Relaxed crystal structures

RbGeCl3 (R3m), relaxed in r2SCAN:
{"group": "R3m", "cell": {"a": 7.36, "c": 10.216}, "sites": [["Rb", "3a", 0, 0, 0], ["Ge", "3a", 0, 0, 0.5244], ["Cl", "9b", 0.158, 0.842, 0.4023]]}

MgInCl3 (R3m), relaxed in r2SCAN:
{"group": "R3m", "cell": {"a": 7.041, "c": 8.65}, "sites": [["In", "3a", 0, 0, 0], ["Mg", "3a", 0, 0, 0.5316], ["Cl", "9b", 0.1686, 0.8314, 0.3721]]}

TlMgCl3 (Pm-3m), relaxed in PBEsol:
{"group": "Pm-3m", "cell": {"a": 4.934}, "sites": [["Tl", "1a", 0, 0, 0], ["Mg", "1b", 0.5, 0.5, 0.5], ["Cl", "3c", 0, 0.5, 0.5]]}

ZnInCl3 (R3m), relaxed in r2SCAN:
{"group": "R3m", "cell": {"a": 6.937, "c": 8.505}, "sites": [["In", "3a", 0, 0, 0], ["Zn", "3a", 0, 0, 0.5149], ["Cl", "9b", 0.1681, 0.8319, 0.3581]]}

MgGaCl3 (R3m), relaxed in r2SCAN:
{"group": "R3m", "cell": {"a": 7.007, "c": 8.736}, "sites": [["Ga", "3a", 0, 0, 0], ["Mg", "3a", 0, 0, 0.5841], ["Cl", "9b", 0.1714, 0.8286, 0.4337]]}

RbGeCl3 (R3m), relaxed in PBEsol:
{"group": "R3m", "cell": {"a": 7.372, "c": 9.128}, "sites": [["Rb", "3a", 0, 0, 0], ["Ge", "3a", 0, 0, 0.4943], ["Cl", "9b", 0.16, 0.84, 0.3481]]}

RbGeCl3 (R3m), relaxed in HSE06:
{"group": "R3m", "cell": {"a": 7.365, "c": 10.978}, "sites": [["Rb", "3a", 0, 0, 0], ["Ge", "3a", 0, 0, 0.5398], ["Cl", "9b", 0.157, 0.843, 0.4274]]}
